Relaxed crystal structures

Au (Im-3m), relaxed in r2SCAN:
{"group": "Im-3m", "cell": {"a": 3.279}, "sites": [["Au", "2a", 0, 0, 0]]}

CaMg3Au2 (Pmc21), relaxed in r2SCAN:
{"group": "Pmc2_1", "cell": {"a": 4.268, "b": 8.443, "c": 7.168}, "sites": [["Ca", "2a", 0, 0.0837, 0], ["Mg", "2a", 0, 0.3198, 0.3888], ["Mg", "2b", 0.5, 0.1983, 0.6727], ["Mg", "2b", 0.5, 0.424, 0.0624], ["Au", "2a", 0, 0.3832, 0.7637], ["Au", "2b", 0.5, 0.1278, 0.2951]]}

TbAu2TlAs2 (P-3m1), relaxed in r2SCAN:
{"group": "P-3m1", "cell": {"a": 4.364, "c": 8.678}, "sites": [["Tb", "1a", 0, 0, 0], ["As", "2d", "1/3", "2/3", 0.2057], ["Au", "2d", "1/3", "2/3", 0.7746], ["Tl", "1b", 0, 0, 0.5]]}

Pr2RhAu (P21/m), relaxed in r2SCAN:
{"group": "P2_1/m", "cell": {"a": 5.901, "b": 4.543, "c": 7.986, "beta": 110.86}, "sites": [["Pr", "2e", 0.2162, 0.25, 0.4375], ["Pr", "2e", 0.2314, 0.25, 0.9244], ["Rh", "2e", 0.6783, 0.25, 0.2898], ["Au", "2e", 0.6681, 0.25, 0.7901]]}

Pr2AgAu (P21/m), relaxed in r2SCAN:
{"group": "P2_1/m", "cell": {"a": 6.162, "b": 4.845, "c": 7.859, "beta": 113.13}, "sites": [["Pr", "2e", 0.232, 0.25, 0.4193], ["Pr", "2e", 0.2197, 0.25, 0.9229], ["Ag", "2e", 0.6694, 0.25, 0.2965], ["Au", "2e", 0.6591, 0.25, 0.7962]]}

LaAu11Al (C2/m), relaxed in r2SCAN:
{"group": "C2/m", "cell": {"a": 5.53, "b": 13.127, "c": 7.253, "beta": 110.25}, "sites": [["La", "2a", 0, 0, 0], ["Au", "2c", 0, 0, 0.5], ["Au", "4e", 0.25, 0.25, 0], ["Au", "8j", 0.0884, 0.394, 0.2211], ["Au", "8j", 0.1754, 0.1703, 0.3494], ["Al", "2d", 0, 0.5, 0.5]]}

Au (Pm-3n), relaxed in r2SCAN:
{"group": "Pm-3n", "cell": {"a": 5.259}, "sites": [["Au", "2a", 0, 0, 0], ["Au", "6c", 0.25, 0, 0.5]]}

LuPtAu2 (Pmmn), relaxed in r2SCAN:
{"group": "Pmmn", "origin": 2, "cell": {"a": 4.923, "b": 5.629, "c": 5.267}, "sites": [["Lu", "2a", 0.25, 0.25, 0.1384], ["Pt", "2b", 0.25, 0.75, 0.1626], ["Au", "4e", 0.25, 0.5028, 0.6526]]}
